Relaxed surfaces of Sr4Re6O19 (I23)

Miller indices refer to the conventional cell with roughly a = 9.2 Å. A slab's termination, or an adsorbate's site, needn't be the most stable one. Unless it was free, the lattice is the bulk crystal's, which may come from another functional.

A (110) slab (38 O, 12 Re and 8 Sr atoms), relaxed in r2SCAN with the first 18 atoms held:
58
Lattice="7.9867 0 0 -2.6622 7.5299 0 0 0 27.9856" pbc="T T F"
O -0.34 3.546 12.301
Re 0.723 5.136 12.275
O 1.848 6.683 12.325
O 2.322 4.027 12.374
O 6.214 1.253 12.479
O -0.89 6.277 12.479
O 3.456 1.604 12.73
Sr 4.537 6.417 12.722
O 4.984 3.723 12.754
Re 3.385 3.254 13.765
O 0.794 5.065 14.221
O 0 0 14.65
Sr 2.361 0 14.65
Sr -0.787 2.226 14.65
O 1.773 2.507 14.65
O 3.552 5.023 14.65
O 4.511 2.437 15.079
Re 1.939 4.276 15.535
O 6.025 1.618 7.765
O 4.345 6.638 7.972
O 0.728 1.257 8.143
O 2.817 4.082 8.306
Sr 5.078 4.12 8.285
Sr 1.816 6.086 8.33
O -0.828 6.013 8.56
Re 7.177 0.7 8.716
Sr 1.893 2.706 9.914
O 5.685 0.094 10.01
O 7.178 2.192 10.053
O 4.44 2.529 10.28
O 0.841 5.032 10.336
O -2.355 7.315 10.323
O 3.003 0.171 10.401
Re -0.82 6.229 10.357
O 6.086 4.67 10.534
Re 4.63 0.896 11.374
Re 6.033 2.881 11.392
Sr 4.557 6.315 16.482
O 0.408 3.64 16.643
O 1.899 5.956 16.585
O 6.239 1.156 16.743
O -0.735 6.081 16.664
O 3.056 3.553 16.937
Re 4.591 2.359 16.999
O 5.701 3.985 17.006
O 3.311 0.837 17.06
Re -0.728 4.573 17.956
Re 0.7 6.612 17.958
Re 5.977 1.343 18.601
Sr 1.82 2.568 18.777
O 2.436 7.278 18.835
O 7.71 0.142 18.86
O -0.72 2.699 18.862
O 4.47 2.417 19.008
O 0.954 4.917 18.973
Re -1.538 6.637 19.305
O 2.663 0.013 19.676
O -1.696 4.889 19.728

A (110) slab (38 O, 12 Re and 8 Sr atoms), relaxed in r2SCAN with the first 23 atoms held:
58
Lattice="7.9867 0 0 -2.6622 7.5299 0 0 0 28.4179" pbc="T T F"
O 6.119 1.3 11.872
O 0.89 1.258 12.301
O 2.662 3.765 12.301
Sr 5.023 3.765 12.301
Sr 1.875 5.991 12.301
O 4.435 6.272 12.301
O -0.814 6.202 12.73
Re 7.264 0.511 13.186
O 5.685 0.028 14.221
O 7.173 2.175 14.197
Sr 1.875 2.652 14.229
O 4.435 2.512 14.472
O 0.89 5.018 14.472
O 3.022 0.205 14.626
O 6.119 4.626 14.65
O -2.302 7.296 14.577
Re -0.723 6.159 14.676
Re 4.602 0.86 15.561
Re 6.047 2.905 15.561
Re 0.723 5.136 16.447
O -0.34 3.546 16.473
O 2.322 4.027 16.546
O 1.848 6.683 16.497
O -0.624 6.289 7.846
O 0.635 3.812 7.944
O 6.237 1.368 7.975
O 5.853 4.029 8.07
O 3.46 1.033 8.179
O 3.364 3.84 8.333
Re 4.608 2.482 8.366
Sr 4.461 6.074 8.38
Re -0.521 4.592 8.939
Re 0.623 6.841 9.152
O 2.434 7.127 9.668
Re 6.121 1.456 9.905
O 7.724 0.33 9.987
O -0.787 3.024 10.099
O 4.415 2.439 10.27
Sr 1.854 2.746 10.336
O 0.769 5.178 10.285
O 6.038 5.461 10.284
O 2.375 0.146 10.481
Re -1.953 7.028 11.436
O -0.897 6.282 16.65
O 6.176 1.251 16.684
O 3.364 1.613 16.904
Sr 4.553 6.482 16.863
O 5.015 3.76 17.006
Re 3.486 3.206 17.927
Sr 2.253 0.167 18.633
O 0.608 5.248 18.568
O 0.032 0.224 18.659
Sr 7.027 2.226 18.703
O 3.552 5.096 18.795
O 1.597 2.727 18.879
O 4.291 2.423 19.315
Re 1.975 4.464 19.493
O 1.899 4.494 21.197

A (100) slab (57 O, 18 Re and 12 Sr atoms), relaxed in r2SCAN:
87
Lattice="9.2223 0 0 0 9.2223 0 0 0 30.0195" pbc="T T F"
O 6.04 0.029 7.566
O 3.182 9.194 7.566
Re 4.611 0 8.562
O 4.611 4.611 8.679
O 4.666 1.826 8.894
O 4.556 7.396 8.894
Sr 7.651 1.336 9.235
Sr 1.571 7.886 9.235
O 6.588 3.326 10.207
Re 4.58 3.41 10.186
Re 4.643 5.813 10.186
O 2.634 5.897 10.207
O 0 0 10.325
O 3.292 0.036 10.285
O 2.629 3.284 10.256
O 6.594 5.938 10.256
O 5.93 9.186 10.285
O 9.2 3.025 10.465
Re 1.221 4.596 10.535
Re 8.001 4.626 10.535
O 0.022 6.197 10.465
O 4.623 1.904 11.596
O 4.599 7.318 11.596
Re 4.611 0 11.675
Sr 1.392 1.398 11.769
O 4.611 4.611 11.761
Sr 7.83 7.824 11.769
O 1.387 4.585 12.374
O 7.835 4.638 12.374
O 5.867 0.011 13.086
O 3.356 9.211 13.086
O 0 0 13.45
Sr 5.925 3.225 13.613
Sr 3.298 5.997 13.613
O 9.216 2.675 13.661
O 0.006 6.548 13.661
Re 0 4.611 13.823
Re 3.352 0 15.01
Re 5.87 0 15.01
Re 0 1.235 15.01
O 1.925 1.318 15.001
O 7.297 1.318 15.018
O 4.611 1.552 15.01
O 1.566 4.611 15.01
O 4.611 4.611 15.01
O 7.656 4.611 15.01
O 4.611 7.67 15.01
O 1.925 7.904 15.018
O 7.297 7.904 15.001
Re 0 7.987 15.01
Re 0 4.611 16.196
O 0.006 2.675 16.358
Sr 3.298 3.225 16.407
Sr 5.925 5.997 16.407
O 9.216 6.548 16.358
O 0 0 16.569
O 3.356 0.011 16.933
O 5.867 9.211 16.933
O 1.387 4.638 17.646
O 7.835 4.585 17.646
Re 4.611 0 18.344
Sr 7.83 1.398 18.25
O 4.611 4.611 18.259
Sr 1.392 7.824 18.25
O 4.599 1.904 18.423
O 4.623 7.318 18.423
Re 1.221 4.626 19.485
Re 8.001 4.596 19.485
O 0.022 3.025 19.555
O 9.2 6.197 19.555
O 0 0 19.695
O 5.93 0.036 19.735
O 3.292 9.186 19.735
O 2.634 3.326 19.813
O 6.594 3.284 19.763
Re 4.643 3.41 19.834
Re 4.58 5.813 19.834
O 2.629 5.938 19.763
O 6.588 5.897 19.813
Sr 1.571 1.336 20.784
Sr 7.651 7.886 20.784
O 4.556 1.826 21.126
O 4.666 7.396 21.126
O 4.611 4.611 21.341
Re 4.611 0 21.458
O 3.182 0.029 22.453
O 6.04 9.194 22.453

A (111) slab (76 O, 24 Re and 16 Sr atoms), relaxed in r2SCAN with the first 52 atoms held:
116
Lattice="13.0422 0 0 6.5211 11.2949 0 0 0 25.1659" pbc="T T F"
O 12.613 2.437 10.438
O 17.667 9.705 10.438
O 8.846 10.448 10.438
Re 3.261 0.86 10.529
Re 10.667 2.394 10.529
Sr 11.114 6.417 10.465
Sr 14.97 6.417 10.465
Re 5.636 8.041 10.529
Sr 13.042 9.756 10.465
O 14.938 3.723 10.912
O 8.797 7.792 10.912
O 15.391 11.076 10.912
Sr 6.521 3.765 10.951
O 13.042 7.53 11.252
O 4.601 0.028 11.612
O 10.717 3.97 11.612
O 4.245 7.296 11.612
O 6.95 1.3 12.046
Re 8.896 1.371 11.975
Re 3.261 2.905 11.975
O 4.172 4.626 12.046
O 8.441 5.369 12.046
Re 7.407 7.019 11.975
O 2.171 1.253 12.141
O 10.871 1.253 12.141
O 6.521 8.788 12.141
O 10.871 6.277 13.024
O 15.213 6.277 13.024
O 13.042 10.037 13.024
O 4.625 2.175 13.1
Sr 13.042 2.226 13.127
O 8.846 2.918 13.1
O 6.092 6.202 13.1
Sr 8.449 10.182 13.127
Sr 17.635 10.182 13.127
Re 5.636 0.511 13.191
Re 9.782 4.625 13.191
Re 4.146 6.159 13.191
O 8.797 0.262 13.574
O 2.349 3.546 13.574
O 8.417 7.488 13.574
Sr 13.042 7.53 13.613
O 0 0 13.914
O 11.122 3.793 14.274
O 17.238 7.735 14.274
O 10.766 11.061 14.274
Re 15.417 5.136 14.637
Re 9.782 6.67 14.637
Re 13.928 10.784 14.637
O 13.471 5.065 14.708
O 10.693 8.391 14.708
O 14.963 9.134 14.708
O 11.88 4.818 6.409
O 15.972 7.879 6.409
O 11.274 9.893 6.409
O 13.087 2.372 7.721
O 8.553 10.07 7.721
O 17.487 10.148 7.721
Re 12.063 3.92 7.846
Re 16.658 8.487 7.846
Re 10.405 10.183 7.846
Sr 8.415 2.252 8.047
Sr 4.264 2.882 8.047
Sr 6.884 6.161 8.047
O 6.521 3.765 8.24
O 15.267 4.225 8.293
O 9.068 7.256 8.293
O 14.792 11.109 8.293
O 4.372 0.402 8.827
O 10.508 3.586 8.827
O 4.683 7.307 8.827
Sr 0 0 9.053
O 10.635 0.895 9.272
O 1.979 1.637 9.272
Re 14.038 3.29 9.263
O 6.949 8.763 9.272
Re 8.872 8.787 9.263
Re 16.216 10.512 9.263
O 12.801 4.921 9.368
O 15.422 8.625 9.368
O 10.904 9.043 9.368
O 8.638 2.515 10.365
O 4.38 2.557 10.365
O 6.545 6.223 10.365
O 6.512 1.241 14.81
O 4.34 5.035 14.81
O 8.711 5.019 14.81
O 13.191 2.489 15.661
O 8.603 9.921 15.661
O 17.333 10.179 15.661
Sr 4.687 2.631 15.758
Sr 8.42 2.744 15.758
Sr 6.456 5.92 15.758
O 11.133 5.904 15.799
O 15.405 6.689 15.799
O 12.589 9.996 15.799
Re 11.952 4.257 15.903
Re 16.421 8.222 15.903
Re 10.753 10.11 15.903
Sr 0 0 16.303
O 8.423 0.21 16.347
O 2.491 3.895 16.347
O 8.649 7.19 16.347
O 6.521 3.765 16.43
O 3.944 0.248 16.878
O 10.855 3.291 16.878
O 4.764 7.755 16.878
Re 13.966 3.414 17.096
Re 9.016 8.788 17.096
Re 16.145 10.388 17.096
O 13.033 4.897 17.565
O 15.327 8.838 17.565
O 10.767 8.855 17.565
O 13.935 2.147 18.26
O 7.934 9.448 18.26
O 17.257 10.995 18.26

A (211) slab (57 O, 18 Re and 12 Sr atoms), relaxed in r2SCAN with the first 32 atoms held:
87
Lattice="7.9867 0 0 0 13.0422 0 0 0 27.7478" pbc="T T F"
Re 1.939 5.636 11.771
Re 7.264 3.261 12.12
O 6.119 10.693 12.121
O 0.89 2.171 12.513
O 3.552 6.521 12.518
O 0.89 10.871 12.513
O 0.794 6.95 12.56
Re 0.723 8.896 12.631
O 6.119 1.92 12.864
O 1.848 4.625 13.435
Sr 1.875 0 13.486
Re 7.264 10.667 13.653
O 7.173 12.613 13.697
O 4.435 0 13.767
O 7.097 4.35 13.771
O 7.097 8.692 13.771
Sr 4.537 4.593 13.912
Sr 4.537 8.449 13.912
Re 0.723 3.261 14.165
O 1.848 8.846 14.178
Re 6.047 0.885 14.514
O 2.322 2.349 14.805
O 5.685 10.766 14.791
O 7.646 1.896 14.982
O 5.324 6.521 15.025
Sr 7.686 6.521 15.025
O 3.022 11.122 15.053
O 0.36 10.717 15.23
O 4.984 2.276 15.286
Re 4.602 12.157 15.536
O 0.794 4.172 15.886
Re 1.939 9.782 15.885
O 4.484 10.255 7.001
O 5.812 2.036 7.439
Re 4.563 9.475 8.508
O 6.193 8.633 8.716
O 6.445 4.478 8.839
O 3.196 8.379 8.857
Re 6.032 2.717 9.002
O 7.012 11.195 9.59
O 4.543 6.164 9.748
O 4.293 10.782 9.822
O 4.591 2.063 10.024
Re 4.591 4.314 10.026
O 1.665 6.482 10.011
Sr 7.097 6.537 10.199
Sr 1.94 2.001 10.331
O 7.301 2.177 10.271
Sr 1.702 10.986 10.262
Re 6.155 9.86 10.414
Re 3.258 7.34 10.705
O 2.96 4.114 10.944
O 4.949 8.445 11.044
O 7.67 8.902 10.962
O 2.606 12.975 11.137
O 0.361 4.579 11.235
Sr 5.02 12.986 11.361
O 2.31 8.848 11.46
O 5.698 4.325 11.561
O 3.394 0.445 16.342
O 3.614 4.343 16.259
O 6.192 13.034 16.288
O 3.54 8.893 16.402
Re 3.517 2.395 16.53
O 0.936 8.323 16.632
Re 1.926 4.095 17.324
Sr 4.587 6.612 17.319
O 4.571 11.181 17.344
O 7.413 6.515 17.529
O 2.004 10.64 17.575
Sr 7.198 1.788 17.665
Sr 7.202 10.997 17.703
O 1.886 2.254 17.778
O 2.199 5.887 17.814
O 4.589 2.299 17.951
Re 0.876 7.576 18.424
Re 3.751 9.814 18.357
O 5.238 8.909 18.512
O 0.126 12.92 18.537
O 0.225 4.087 18.588
Sr 2.37 12.923 18.615
O 2.648 8.357 18.814
O 7.948 8.922 19.05
Re 7.607 5.69 19.258
O 5.882 5.753 19.563
O 3.558 10.794 19.772
O 0.806 6.565 20.296
